Relaxed point defects in MgLiGeSe3 (P-31m)

Each is one defect in a periodic cell, named by the atoms that it adds and removes. Nearby atoms may have rearranged, and its site needn't be the most stable one. Unless it was free, the lattice is the bulk crystal's, which may come from another functional.

Ge in place of one Li atom (Ge9Li7Mg8Se24, charge -3), loosely relaxed in r2SCAN:
48
Lattice="-6.6078 0 6.9595 -6.6078 0 -6.9595 0 -11.445 0" pbc="T T T"
Mg -6.586 -3.816 -6.931
Ge -6.577 -0.023 -5.721
Se -7.759 -9.484 -5.175
Se -7.754 -1.993 -5.168
Se -7.595 -5.676 -5.135
Li -3.354 -2.042 -3.431
Li -9.962 -9.654 -3.318
Li -6.519 -3.698 -3.346
Li -9.949 -1.846 -3.327
Ge -6.456 -7.74 -3.22
Ge -9.885 -5.68 -2.233
Ge -6.697 -0.063 -1.993
Se -2.277 -11.439 -1.697
Se -8.569 -7.918 -1.686
Se -5.563 -5.701 -1.661
Se -8.63 -3.534 -1.728
Se -5.237 -9.316 -1.592
Se -2.126 -7.7 -1.586
Se -2.146 -3.737 -1.608
Se -5.278 -2.18 -1.595
Se -9.284 -0.022 -1.579
Ge -3.281 -5.72 -0.981
Mg -13.172 -7.58 0.044
Mg -9.911 -1.962 0.038
Mg -9.897 -9.588 0.078
Mg -3.249 -9.557 0.101
Mg -6.599 -7.662 0.135
Mg -6.659 -3.74 0.067
Mg -3.301 -1.884 0.078
Ge -9.865 -5.711 0.491
Ge -6.65 -0.003 0.643
Ge -3.329 -5.708 1.462
Se -4.392 -11.437 1.626
Se -10.972 -7.669 1.554
Se -7.663 -5.704 1.605
Se -11.027 -3.813 1.578
Se -7.736 -9.521 1.686
Se -7.755 -1.917 1.684
Se -4.45 -7.756 1.875
Se -4.476 -3.683 1.87
Se -10.937 -0.02 1.902
Li -9.86 -9.476 3.523
Li -6.714 -7.502 3.526
Li -6.743 -3.895 3.493
Se -5.544 -9.388 5.235
Se -5.571 -2.04 5.212
Se -5.79 -5.693 5.259
Ge -6.589 -11.438 5.785

Ge in place of one Li atom (Ge9Li7Mg8Se24, charge -2, atomic moments summing to 0.7 μB), relaxed in r2SCAN:
48
Lattice="-6.6078 0 6.9595 -6.6078 0 -6.9595 0 -11.445 0" pbc="T T T"
Ge -6.614 -0.013 -5.755
Se -7.664 -5.69 -5.268
Se -7.841 -9.499 -5.242
Se -7.799 -1.977 -5.211
Ge -6.698 -7.477 -3.514
Li -6.674 -3.816 -3.469
Li -3.273 -9.534 -3.448
Li -3.282 -1.92 -3.428
Ge -3.218 -5.712 -2.474
Se -2.321 -11.44 -1.714
Se -5.461 -9.479 -1.731
Se -2.091 -7.806 -1.735
Se -5.644 -5.714 -1.743
Se -2.064 -3.634 -1.713
Se -5.471 -1.989 -1.727
Se -8.915 -0.005 -1.739
Se -8.809 -7.684 -1.564
Se -8.774 -3.73 -1.591
Ge -6.63 -0.012 -1.167
Ge -9.907 -5.683 -0.724
Mg -9.933 -9.585 0.019
Mg -3.353 -9.502 0.007
Mg -0.02 -7.555 -0.02
Mg -13.181 -3.824 0.019
Mg -9.92 -1.911 0.032
Mg -3.332 -1.942 0.017
Mg -6.566 -7.634 0.078
Mg -6.591 -3.753 0.076
Ge -3.362 -5.72 0.61
Ge -6.624 -11.435 1.228
Se -11.193 -7.874 1.747
Se -4.415 -7.736 1.674
Se -7.376 -5.692 1.745
Se -4.415 -3.7 1.666
Se -10.926 -11.438 1.754
Se -4.33 -11.429 1.75
Se -7.792 -9.453 1.758
Ge -9.882 -5.677 1.819
Se -11.157 -3.529 1.761
Se -7.782 -1.96 1.796
Li -3.369 -9.476 3.461
Li -6.505 -7.596 3.469
Li -6.499 -3.803 3.477
Li -3.343 -2.001 3.459
Se -5.443 -9.457 5.235
Se -5.43 -1.959 5.224
Se -5.529 -5.692 5.325
Ge -6.621 -11.437 5.766

Ge in place of one Li atom (Ge9Li7Mg8Se24, charge -4, atomic moments summing to 0.7 μB), loosely relaxed in r2SCAN:
48
Lattice="-6.6078 0 6.9595 -6.6078 0 -6.9595 0 -11.445 0" pbc="T T T"
Mg -6.57 -7.569 -6.918
Mg -6.588 -3.807 -6.932
Ge -6.608 -0.015 -5.666
Se -7.767 -9.459 -5.15
Se -7.413 -5.668 -5.169
Se -7.764 -2 -5.151
Li -6.45 -3.8 -3.401
Li -3.326 -2.074 -3.447
Ge -6.388 -7.633 -3.287
Ge -9.881 -5.701 -2.136
Ge -6.674 -0.045 -2.114
Se -8.648 -3.559 -1.801
Se -2.278 -11.441 -1.719
Se -5.239 -9.325 -1.652
Se -8.607 -7.905 -1.747
Se -5.302 -2.171 -1.681
Se -9.255 -0.025 -1.669
Se -5.516 -5.725 -1.577
Se -2.123 -7.672 -1.507
Se -2.154 -3.775 -1.528
Ge -3.259 -5.73 -0.56
Mg -9.917 -9.603 0.015
Mg -6.634 -3.768 0.029
Mg -9.918 -1.94 -0.023
Mg -3.322 -1.929 0.041
Mg -3.27 -9.514 0.083
Mg -6.586 -7.641 0.101
Ge -9.863 -5.703 0.567
Ge -6.646 -0.002 0.559
Se -7.772 -9.533 1.607
Se -10.955 -7.696 1.579
Se -7.665 -5.704 1.634
Se -10.994 -3.763 1.582
Se -7.785 -1.91 1.597
Se -4.389 0 1.552
Se -4.573 -3.573 1.822
Se -4.557 -7.881 1.857
Se -10.934 -0.014 1.85
Ge -3.328 -5.715 2.125
Li -6.727 -3.829 3.446
Li -3.431 -9.666 3.537
Li -9.834 -9.453 3.522
Li -6.705 -7.565 3.483
Li -3.428 -1.831 3.521
Se -5.759 -5.691 5.183
Se -5.562 -2.017 5.237
Se -5.535 -9.409 5.266
Ge -6.615 -11.436 5.837

Ge in place of one Mg atom (Ge9Li8Mg7Se24, charge -2), relaxed in r2SCAN:
48
Lattice="-6.6078 0 6.9595 -6.6078 0 -6.9595 0 -11.445 0" pbc="T T T"
Mg -6.604 -3.788 -6.952
Ge -6.599 -11.439 -5.765
Se -7.765 -9.482 -5.17
Se -7.743 -1.971 -5.181
Se -7.483 -5.659 -5.111
Li -9.899 -9.547 -3.483
Li -3.314 -9.496 -3.486
Li -6.498 -7.578 -3.474
Li -9.909 -1.899 -3.477
Li -6.507 -3.796 -3.449
Ge -9.903 -5.709 -2.204
Se -8.699 -7.802 -1.812
Se -8.694 -3.621 -1.803
Se -8.915 -11.435 -1.736
Se -5.437 -9.449 -1.728
Se -2.263 -7.687 -1.662
Se -5.426 -1.975 -1.714
Se -2.306 -0.002 -1.737
Se -5.52 -5.698 -1.616
Se -2.182 -3.753 -1.571
Ge -6.608 -11.434 -1.203
Ge -3.292 -5.724 -0.626
Mg -9.941 -9.494 -0.017
Mg -3.283 -9.501 0.009
Ge -13.195 -7.62 0
Mg -6.608 -7.542 0.003
Mg -6.607 -3.871 0.009
Mg -9.947 -1.934 -0.029
Mg -3.279 -1.931 0.03
Ge -9.922 -5.712 0.59
Ge -6.614 -11.433 1.19
Se -7.693 -5.702 1.626
Se -11.035 -3.743 1.581
Se -10.91 -11.437 1.727
Se -4.306 -11.441 1.72
Se -7.783 -9.448 1.714
Se -10.956 -7.687 1.66
Se -7.791 -1.974 1.71
Se -4.521 -7.82 1.803
Se -4.524 -3.611 1.801
Ge -3.304 -5.711 2.075
Li -6.728 -3.819 3.444
Li -6.723 -7.557 3.463
Li -9.919 -1.989 3.47
Se -5.45 -9.49 5.15
Se -5.707 -5.665 5.099
Se -5.482 -1.979 5.188
Ge -6.618 -11.443 5.76

Ge in place of one Mg atom (Ge9Li8Mg7Se24, charge -4), relaxed in r2SCAN:
48
Lattice="-6.6078 0 6.9595 -6.6078 0 -6.9595 0 -11.445 0" pbc="T T T"
Se -7.781 -9.475 -5.174
Se -7.456 -5.618 -5.16
Se -7.798 -1.981 -5.155
Ge -6.628 -0.007 -4.369
Li -6.54 -7.63 -3.528
Li -6.565 -3.743 -3.491
Li -9.924 -9.505 -3.446
Ge -9.878 -5.712 -2.613
Se -9.085 -11.436 -1.751
Se -8.73 -7.694 -1.795
Se -8.741 -3.733 -1.768
Ge -6.639 0 -1.752
Se -5.421 -9.336 -1.743
Se -2.219 -7.714 -1.711
Se -5.403 -2.109 -1.735
Se -2.287 -0.012 -1.713
Se -5.513 -5.704 -1.624
Se -2.112 -3.766 -1.578
Ge -3.25 -5.744 -0.812
Mg -3.286 -9.608 -0.056
Mg -10.006 -9.477 -0.016
Ge -13.054 -7.729 -0.014
Mg -6.612 -7.55 0.021
Mg -6.62 -3.882 0.027
Mg -13.107 -3.752 0.029
Mg -10.043 -1.991 -0.019
Mg -3.287 -1.844 -0.035
Ge -9.901 -5.715 0.622
Ge -6.652 -0.001 0.77
Se -7.78 -9.478 1.554
Se -7.799 -1.959 1.561
Se -4.406 -0.004 1.614
Se -4.479 -7.842 1.729
Se -10.976 -7.725 1.744
Se -7.611 -5.715 1.707
Ge -3.263 -5.716 1.728
Se -11.033 -3.737 1.715
Se -4.501 -3.613 1.72
Se -10.94 -0.009 1.785
Li -9.917 -9.596 3.461
Li -6.64 -7.557 3.466
Li -6.634 -3.831 3.467
Li -9.906 -1.895 3.459
Li -3.368 -1.927 3.521
Se -5.556 -5.715 5.146
Se -5.465 -9.503 5.235
Se -5.505 -2.002 5.256
Ge -6.626 -0.025 6.351

Ge in place of one Mg atom (Ge9Li8Mg7Se24, charge -1, atomic moments summing to 0.6 μB), relaxed in r2SCAN:
48
Lattice="-6.6078 0 6.9595 -6.6078 0 -6.9595 0 -11.445 0" pbc="T T T"
Ge -6.597 0.001 -5.771
Se -7.788 -9.517 -5.152
Se -7.744 -1.994 -5.223
Se -7.645 -5.651 -5.104
Li -3.343 -9.556 -3.504
Li -6.606 -7.67 -3.454
Li -9.849 -9.537 -3.423
Li -6.605 -3.71 -3.432
Li -9.85 -1.926 -3.435
Se -2.278 -7.734 -1.811
Se -8.903 -11.441 -1.713
Se -2.283 -11.437 -1.727
Se -5.412 -9.469 -1.708
Se -8.648 -7.858 -1.702
Se -5.618 -5.697 -1.725
Se -2.2 -3.699 -1.709
Se -8.647 -3.56 -1.695
Se -5.403 -1.952 -1.702
Ge -9.894 -5.709 -1.649
Ge -6.607 -11.434 -1.163
Ge -3.325 -5.715 -1.183
Mg -9.9 -9.512 0.003
Mg -3.288 -9.53 0.027
Mg -6.604 -7.618 0.02
Mg -6.607 -3.798 0.02
Mg -0.01 -3.809 0.01
Mg -9.908 -1.92 0.003
Mg -3.301 -1.895 0.037
Ge -9.916 -5.701 0.835
Ge -6.6 -11.434 1.234
Ge -3.307 -5.712 1.225
Se -7.662 -5.704 1.648
Se -11.053 -3.752 1.644
Se -10.907 -11.44 1.743
Se -11.019 -7.669 1.671
Se -4.295 -11.44 1.768
Se -7.751 -9.45 1.786
Se -4.451 -7.71 1.776
Se -4.47 -3.722 1.771
Se -7.758 -1.971 1.783
Li -6.683 -7.543 3.494
Li -6.678 -3.824 3.472
Li -9.92 -1.916 3.465
Se -5.422 -9.474 5.166
Se -5.79 -5.673 5.207
Se -5.459 -1.993 5.209
Ge -6.59 -11.439 5.752
Ge -6.601 -7.588 6.95

Ge in place of one Mg atom (Ge9Li8Mg7Se24, charge -3, atomic moments summing to 0.7 μB), relaxed in r2SCAN:
48
Lattice="-6.6078 0 6.9595 -6.6078 0 -6.9595 0 -11.445 0" pbc="T T T"
Mg -6.605 -3.813 -6.957
Ge -6.611 -11.436 -5.765
Se -7.741 -1.983 -5.193
Se -7.785 -9.497 -5.148
Se -7.399 -5.669 -5.149
Li -9.903 -9.535 -3.483
Li -3.313 -9.498 -3.486
Li -6.484 -7.572 -3.474
Li -6.487 -3.805 -3.455
Li -9.91 -1.924 -3.479
Ge -9.893 -5.713 -2.133
Se -8.639 -7.872 -1.762
Se -8.63 -3.555 -1.763
Se -8.918 -11.436 -1.736
Se -5.415 -9.47 -1.747
Se -2.286 -7.691 -1.658
Se -5.407 -1.952 -1.74
Se -2.294 0 -1.731
Se -5.525 -5.697 -1.615
Se -2.215 -3.731 -1.575
Ge -6.61 -11.434 -1.207
Ge -3.303 -5.717 -0.618
Mg -9.923 -9.495 -0.034
Mg -3.298 -9.499 0.024
Ge -13.203 -7.553 0.001
Mg -6.61 -7.567 0.002
Mg -6.608 -3.847 0.002
Mg -9.914 -1.927 -0.043
Mg -3.305 -1.929 0.038
Ge -9.913 -5.705 0.585
Ge -6.606 -11.435 1.195
Se -10.936 -7.69 1.644
Se -7.693 -5.703 1.618
Se -11.002 -3.724 1.577
Se -10.921 -11.432 1.722
Se -4.299 -11.444 1.721
Se -7.804 -9.474 1.74
Se -7.807 -1.955 1.731
Se -4.582 -7.882 1.76
Se -4.582 -3.553 1.76
Ge -3.32 -5.714 2.049
Li -6.741 -3.827 3.443
Li -6.734 -7.558 3.462
Li -9.917 -1.979 3.467
Se -5.431 -9.505 5.127
Se -5.805 -5.674 5.14
Se -5.478 -1.99 5.199
Ge -6.606 -11.439 5.758

Ge in place of one Se atom (Ge9Li8Mg8Se23, charge +2), loosely relaxed in r2SCAN:
48
Lattice="-6.6078 0 6.9595 -6.6078 0 -6.9595 0 -11.445 0" pbc="T T T"
Ge -6.684 -0.001 -5.398
Se -7.904 -9.416 -5.22
Se -7.66 -5.723 -5.249
Se -7.893 -2.037 -5.217
Ge -4.726 -11.433 -3.78
Li -6.697 -7.605 -3.615
Li -6.672 -3.84 -3.611
Se -5.5 -9.61 -2.117
Se -5.471 -1.819 -2.108
Se -8.695 -7.66 -1.812
Se -5.6 -5.726 -1.822
Se -8.702 -3.797 -1.828
Se -2.119 -7.706 -1.738
Se -2.12 -3.747 -1.742
Se -9.062 -0.004 -1.708
Se -2.107 -0.001 -1.672
Ge -3.31 -5.726 -1.253
Ge -9.915 -5.726 -1.21
Ge -6.769 0 -1.249
Mg -9.822 -9.309 -0.167
Mg -9.82 -2.141 -0.182
Mg -3.26 -9.546 -0.068
Mg -3.255 -1.897 -0.069
Mg -0.023 -7.634 0.025
Mg -6.658 -7.456 0.007
Mg -6.671 -4.004 0.012
Mg -0.022 -3.81 0.023
Ge -3.345 -5.719 1.132
Ge -6.601 -0.003 1.129
Ge -9.934 -5.727 1.197
Se -7.76 -9.453 1.595
Se -4.525 -7.725 1.617
Se -4.529 -3.713 1.603
Se -7.77 -1.996 1.589
Se -4.335 0.001 1.638
Se -11.04 -3.681 1.749
Se -11.051 -7.76 1.758
Se -7.656 -5.729 1.804
Li -3.393 -9.516 3.418
Li -3.401 -1.927 3.402
Li -9.409 -9.407 3.507
Li -6.527 -7.613 3.499
Li -6.543 -3.827 3.497
Li -9.451 -2.078 3.495
Se -5.589 -5.72 5.207
Se -5.438 -9.441 5.331
Se -5.445 -2.001 5.325
Ge -6.464 -11.444 6.078

Ge in place of one Se atom (Ge9Li8Mg8Se23, charge +4), loosely relaxed in r2SCAN:
48
Lattice="-6.6078 0 6.9595 -6.6078 0 -6.9595 0 -11.445 0" pbc="T T T"
Ge -7.054 0 -5.926
Se -7.796 -9.434 -5.193
Se -7.645 -5.725 -5.194
Se -7.801 -2.009 -5.189
Li -6.576 -7.536 -3.517
Li -6.571 -3.913 -3.518
Li -3.574 -8.837 -3.25
Li -3.566 -2.601 -3.255
Se -8.681 -7.654 -1.851
Se -5.498 -5.725 -1.874
Se -8.684 -3.795 -1.855
Se -5.548 -2.012 -1.752
Se -2.236 -0.002 -1.836
Se -5.552 -9.434 -1.75
Se -2.097 -7.698 -1.672
Se -2.1 -3.748 -1.671
Se -9 -0.002 -1.625
Ge -9.911 -5.725 -1.287
Ge -6.674 -0.002 -1.256
Ge -3.263 -5.725 -1.143
Mg -9.806 -9.29 -0.211
Mg -9.804 -2.158 -0.212
Mg -6.563 -7.46 -0.123
Mg -6.564 -3.989 -0.126
Mg -3.421 -9.429 -0.029
Mg -0.011 -7.582 0.01
Mg -0.015 -3.865 0.013
Mg -3.421 -2.021 -0.027
Ge -9.877 -5.722 1.106
Ge -6.491 0.001 1.124
Ge -3.352 -5.724 1.242
Se -11.055 -7.737 1.638
Se -11.053 -3.704 1.633
Se -4.532 -7.727 1.732
Se -7.604 -5.718 1.701
Se -4.534 -3.722 1.73
Se -4.239 -0.003 1.671
Se -7.851 -9.598 1.86
Se -7.858 -1.843 1.863
Ge -9.411 -11.44 2.612
Li -3.359 -9.519 3.468
Li -6.6 -7.55 3.508
Li -6.599 -3.894 3.511
Li -3.365 -1.934 3.468
Se -5.438 -9.407 5.208
Se -5.601 -5.725 5.196
Se -5.437 -2.04 5.214
Ge -6.468 -0.001 5.636

Ge in place of one Se atom (Ge9Li8Mg8Se23, charge -2), relaxed in r2SCAN:
48
Lattice="-6.6078 0 6.9595 -6.6078 0 -6.9595 0 -11.445 0" pbc="T T T"
Ge -6.549 0 -5.643
Se -7.886 -9.464 -5.31
Se -7.889 -1.983 -5.31
Se -7.537 -5.721 -5.224
Li -6.614 -7.775 -3.582
Li -6.617 -3.663 -3.584
Li -3.248 -9.563 -3.379
Li -3.234 -1.888 -3.371
Se -8.815 -11.443 -1.95
Se -2.131 -7.72 -1.762
Se -5.573 -5.73 -1.784
Se -2.133 -3.732 -1.766
Se -2.317 0.001 -1.767
Se -5.464 -9.422 -1.722
Se -8.791 -7.661 -1.661
Se -8.791 -3.79 -1.673
Se -5.462 -2.033 -1.713
Ge -3.283 -5.727 -1.225
Ge -6.573 -0.004 -1.211
Ge -9.951 -5.723 -0.792
Mg -9.904 -9.66 -0.187
Mg -9.894 -1.792 -0.209
Mg -3.329 -9.558 -0.041
Mg -13.148 -7.726 0.002
Mg -6.664 -7.61 0.002
Mg -6.665 -3.843 -0.002
Mg -13.149 -3.715 -0.001
Mg -3.327 -1.887 -0.04
Ge -3.245 -5.721 1.174
Ge -6.612 -0.001 1.186
Se -7.754 -9.469 1.709
Se -11.071 -8.242 1.69
Se -4.445 -7.688 1.714
Ge -10.097 -5.719 1.718
Se -7.595 -5.725 1.727
Se -4.45 -3.759 1.709
Se -11.069 -3.176 1.684
Se -7.751 -1.981 1.702
Se -4.325 0.001 1.71
Ge -10.814 -0.035 1.833
Li -3.299 -9.45 3.43
Li -3.304 -1.998 3.427
Li -6.598 -7.555 3.46
Li -6.6 -3.892 3.459
Se -5.49 -9.476 5.112
Se -5.493 -1.968 5.11
Se -5.592 -5.72 5.343
Ge -6.624 0 5.854

Ge in place of one Se atom (Ge9Li8Mg8Se23, charge +3, atomic moments summing to 0.6 μB), relaxed in r2SCAN:
48
Lattice="-6.6078 0 6.9595 -6.6078 0 -6.9595 0 -11.445 0" pbc="T T T"
Mg -6.609 -7.605 -6.942
Mg -6.608 -3.842 -6.944
Ge -6.777 -0.005 -5.564
Se -7.868 -9.413 -5.195
Se -7.649 -5.724 -5.24
Se -7.869 -2.043 -5.199
Ge -4.885 0.001 -3.746
Li -6.657 -7.547 -3.584
Li -6.637 -3.898 -3.584
Se -5.495 -9.622 -2.13
Se -5.475 -1.814 -2.11
Se -8.673 -7.665 -1.806
Se -5.59 -5.726 -1.795
Se -8.68 -3.789 -1.824
Se -2.109 -7.704 -1.72
Se -2.109 -3.751 -1.725
Se -9.069 -0.004 -1.701
Se -2.166 -0.003 -1.715
Ge -6.789 -11.441 -1.211
Ge -9.89 -5.725 -1.211
Ge -3.302 -5.726 -1.234
Mg -9.815 -9.307 -0.167
Mg -9.813 -2.145 -0.179
Mg -3.269 -9.522 -0.072
Mg -3.273 -1.922 -0.079
Mg -6.669 -7.432 0.049
Mg -6.679 -4.02 0.041
Ge -3.334 -5.72 1.149
Ge -6.587 -11.444 1.165
Ge -9.924 -5.723 1.197
Se -4.31 -11.442 1.629
Se -7.757 -9.455 1.619
Se -4.503 -7.737 1.625
Se -4.511 -3.704 1.611
Se -7.761 -1.99 1.611
Se -11.051 -7.756 1.745
Se -11.04 -3.68 1.736
Se -7.657 -5.725 1.841
Li -3.388 -9.521 3.434
Li -3.401 -1.927 3.419
Li -9.448 -9.341 3.504
Li -6.535 -7.619 3.497
Li -6.545 -3.819 3.495
Li -9.46 -2.128 3.494
Se -5.565 -5.722 5.197
Se -5.439 -9.43 5.296
Se -5.444 -2.017 5.291
Ge -6.475 -0.001 5.917

Ge in place of one Se atom (Ge9Li8Mg8Se23, charge +1, atomic moments summing to 0.5 μB), relaxed in r2SCAN:
48
Lattice="-6.6078 0 6.9595 -6.6078 0 -6.9595 0 -11.445 0" pbc="T T T"
Mg -6.615 -7.65 -6.921
Ge -6.636 -11.414 -5.488
Se -7.917 -9.423 -5.255
Se -7.637 -5.725 -5.23
Se -7.862 -2.007 -5.214
Ge -4.546 -11.18 -4.182
Li -6.701 -7.661 -3.599
Li -6.641 -3.796 -3.574
Se -5.473 -9.759 -2.235
Se -8.715 -7.693 -1.773
Se -5.591 -5.773 -1.813
Se -8.722 -3.816 -1.828
Se -5.493 -2.092 -1.778
Se -2.109 -7.7 -1.723
Se -2.142 -3.738 -1.744
Se -9.016 -0.037 -1.682
Se -2.166 -0.002 -1.719
Ge -6.686 -0.131 -1.27
Ge -9.928 -5.74 -1.198
Ge -3.308 -5.725 -1.231
Mg -9.814 -2.143 -0.171
Mg -3.274 -9.578 -0.097
Mg -9.84 -9.378 -0.083
Mg -6.667 -7.412 0.022
Mg -6.617 -3.851 -0.032
Mg -0.037 -3.797 0.021
Mg -3.299 -1.912 -0.029
Ge -6.609 -0.001 1.115
Ge -9.934 -5.694 1.204
Ge -3.328 -5.731 1.158
Se -7.701 -9.409 1.582
Se -4.516 -7.741 1.612
Se -4.5 -3.75 1.7
Se -11.068 -3.657 1.724
Se -7.823 -1.95 1.681
Se -4.34 -0.005 1.665
Se -11.018 -7.743 1.783
Se -7.643 -5.665 1.78
Li -3.388 -9.548 3.434
Li -9.39 -9.282 3.435
Li -3.36 -1.936 3.434
Li -6.545 -7.591 3.474
Li -6.601 -3.779 3.488
Li -9.726 -2.026 3.559
Se -5.607 -5.741 5.226
Se -5.43 -9.454 5.313
Se -5.454 -2.008 5.299
Ge -6.518 -0.006 6.003

Ge in place of one Se atom (Ge9Li8Mg8Se23, charge -1, atomic moments summing to 0.4 μB), loosely relaxed in r2SCAN:
48
Lattice="-6.6078 0 6.9595 -6.6078 0 -6.9595 0 -11.445 0" pbc="T T T"
Ge -6.657 -0.007 -5.668
Se -7.911 -9.462 -5.287
Se -7.924 -1.992 -5.284
Se -7.541 -5.721 -5.224
Li -6.608 -7.754 -3.586
Li -6.61 -3.68 -3.59
Se -8.892 -11.44 -1.814
Se -5.471 -9.449 -1.758
Se -5.559 -5.726 -1.804
Se -5.469 -2.003 -1.755
Se -2.3 -0.002 -1.77
Se -2.122 -7.72 -1.748
Se -8.766 -7.635 -1.712
Se -8.764 -3.819 -1.73
Se -2.122 -3.739 -1.744
Ge -3.281 -5.731 -1.216
Ge -6.598 -0.003 -1.196
Ge -9.949 -5.723 -0.843
Mg -9.815 -9.495 -0.168
Mg -9.797 -1.952 -0.206
Mg -3.348 -9.546 -0.039
Mg -13.17 -7.705 0.008
Mg -6.639 -7.591 -0.02
Mg -6.641 -3.865 -0.025
Mg -13.174 -3.73 0.008
Mg -3.351 -1.903 -0.036
Ge -3.251 -5.723 1.181
Ge -6.606 -0.001 1.191
Se -4.325 -11.443 1.708
Se -7.742 -9.456 1.701
Se -11.071 -8.198 1.702
Se -4.456 -7.688 1.711
Ge -10.092 -5.711 1.659
Se -7.609 -5.729 1.718
Se -4.464 -3.764 1.705
Se -11.071 -3.156 1.696
Se -7.734 -1.997 1.69
Ge -10.927 -0.065 1.899
Li -3.337 -9.462 3.437
Li -3.344 -1.982 3.43
Li -6.594 -7.537 3.461
Li -6.599 -3.913 3.456
Li -9.777 -9.474 3.578
Li -9.743 -1.987 3.601
Se -5.48 -1.975 5.141
Se -5.474 -9.474 5.155
Se -5.597 -5.719 5.33
Ge -6.608 -0.004 5.823

Se in place of one Li atom (Ge8Li7Mg8Se25, charge +1), loosely relaxed in r2SCAN:
48
Lattice="-6.6078 0 6.9595 -6.6078 0 -6.9595 0 -11.445 0" pbc="T T T"
Ge -6.637 -0.012 -5.795
Se -7.604 -5.73 -5.558
Se -7.779 -9.485 -5.272
Se -7.767 -2.022 -5.276
Li -9.843 -9.654 -3.503
Li -3.414 -9.545 -3.471
Li -6.596 -3.55 -3.474
Li -9.87 -1.891 -3.481
Li -3.333 -1.938 -3.474
Se -7.145 -6.577 -3.17
Se -2.107 -7.799 -1.812
Se -2.108 -3.727 -1.794
Se -2.282 -0.035 -1.785
Se -5.442 -9.439 -1.668
Se -8.837 -7.744 -1.712
Se -5.516 -5.564 -1.704
Se -8.771 -3.706 -1.716
Se -5.456 -1.974 -1.692
Se -8.879 -0.005 -1.697
Ge -3.13 -5.781 -1.289
Ge -9.962 -5.669 -1.166
Ge -6.583 -11.418 -1.138
Mg -13.118 -3.702 -0.095
Mg -3.291 -9.616 -0.008
Mg -13.154 -7.765 -0.044
Mg -9.909 -1.913 0.032
Mg -3.294 -1.911 -0.022
Mg -9.942 -9.688 0.121
Mg -6.602 -7.76 0.109
Mg -6.691 -3.707 0.069
Ge -3.382 -5.736 1.107
Ge -9.911 -5.763 1.212
Ge -6.595 -0.017 1.248
Se -11.044 -7.756 1.712
Se -4.42 -7.732 1.743
Se -7.593 -5.744 1.69
Se -4.445 -3.738 1.697
Se -7.775 -9.49 1.8
Se -11.064 -3.756 1.753
Se -7.78 -1.986 1.801
Se -10.966 -0.055 1.794
Se -4.292 -0.035 1.77
Li -6.566 -7.654 3.472
Li -6.58 -3.815 3.458
Se -5.391 -9.485 5.203
Se -5.614 -5.721 5.197
Se -5.398 -1.976 5.174
Ge -6.592 -0.017 5.731

Se in place of one Li atom (Ge8Li7Mg8Se25, charge +3), relaxed in r2SCAN:
48
Lattice="-6.6078 0 6.9595 -6.6078 0 -6.9595 0 -11.445 0" pbc="T T T"
Ge -6.56 -0.042 -5.707
Se -7.658 -5.761 -5.181
Se -7.769 -2 -5.201
Se -7.715 -9.428 -5.142
Se -6.603 -7.618 -3.487
Li -6.601 -3.701 -3.469
Li -3.278 -1.923 -3.448
Se -5.52 -9.437 -1.836
Se -8.724 -7.683 -1.783
Se -5.569 -5.756 -1.798
Se -8.928 -0.047 -1.81
Se -2.301 -11.407 -1.7
Se -2.132 -7.761 -1.73
Se -8.753 -3.71 -1.734
Se -2.119 -3.735 -1.727
Se -5.441 -2.004 -1.734
Ge -9.925 -5.666 -1.21
Ge -3.217 -5.748 -1.219
Ge -6.657 -0.044 -1.247
Mg -13.134 -3.701 -0.057
Mg -9.915 -9.797 -0.006
Mg -3.321 -9.494 -0.01
Mg -9.911 -1.916 0.007
Mg -3.299 -1.908 0.001
Mg -6.639 -7.59 0.078
Mg -6.697 -3.687 0.07
Ge -6.613 -11.392 1.16
Ge -9.895 -5.66 1.215
Ge -3.399 -5.745 1.202
Se -4.312 -11.398 1.689
Se -7.814 -9.419 1.675
Se -4.483 -7.752 1.723
Se -11.071 -3.707 1.741
Se -4.478 -3.726 1.717
Se -11.091 -7.686 1.8
Se -7.611 -5.675 1.755
Se -7.768 -1.913 1.762
Se -10.898 -0.036 1.811
Li -9.843 -9.595 3.48
Li -3.379 -9.598 3.478
Li -6.615 -7.613 3.475
Li -6.604 -3.742 3.477
Li -3.337 -1.918 3.455
Se -5.598 -5.677 5.207
Se -5.453 -1.918 5.222
Se -5.415 -9.421 5.275
Ge -6.613 -11.394 5.801
Mg -6.581 -7.59 6.873

Se in place of one Li atom (Ge8Li7Mg8Se25, charge -1), loosely relaxed in r2SCAN:
48
Lattice="-6.6078 0 6.9595 -6.6078 0 -6.9595 0 -11.445 0" pbc="T T T"
Ge -6.537 -0.056 -5.889
Se -7.686 -9.47 -5.704
Se -7.556 -5.613 -5.337
Se -7.74 -1.971 -5.266
Se -8.11 -8.48 -3.471
Li -6.574 -3.862 -3.501
Li -9.848 -1.899 -3.465
Li -3.312 -9.434 -3.449
Se -2.113 -7.651 -1.792
Se -5.592 -5.682 -1.761
Se -2.144 -3.692 -1.802
Se -2.237 -0.032 -1.837
Se -5.376 -9.466 -1.678
Se -8.697 -3.697 -1.702
Se -5.444 -1.972 -1.732
Se -8.893 -0.029 -1.627
Se -8.739 -7.638 -1.269
Ge -6.571 -11.416 -1.16
Ge -3.305 -5.685 -1.24
Ge -9.9 -5.607 -1.068
Mg -3.328 -9.574 -0.077
Mg -3.272 -1.911 -0.056
Mg -6.468 -7.554 0.015
Mg -13.122 -7.514 -0.041
Mg -6.528 -3.817 0.012
Mg -9.832 -1.901 0.044
Mg -9.941 -9.525 0.117
Ge -3.239 -5.699 1.144
Ge -6.578 -11.439 1.226
Ge -9.909 -5.667 1.313
Se -4.443 -7.678 1.668
Se -4.391 -3.714 1.725
Se -4.256 -0.043 1.718
Se -10.902 -11.434 1.765
Se -7.709 -9.451 1.799
Se -11.08 -7.654 1.799
Se -7.589 -5.651 1.814
Se -11.075 -3.652 1.778
Se -7.699 -1.999 1.781
Li -6.554 -7.624 3.439
Li -3.529 -9.78 3.474
Li -6.567 -3.784 3.463
Li -9.891 -1.919 3.476
Se -5.392 -9.449 5.182
Se -5.536 -5.693 5.183
Se -5.365 -2.033 5.155
Ge -6.535 -0.037 5.65
Mg -6.626 -3.78 6.903
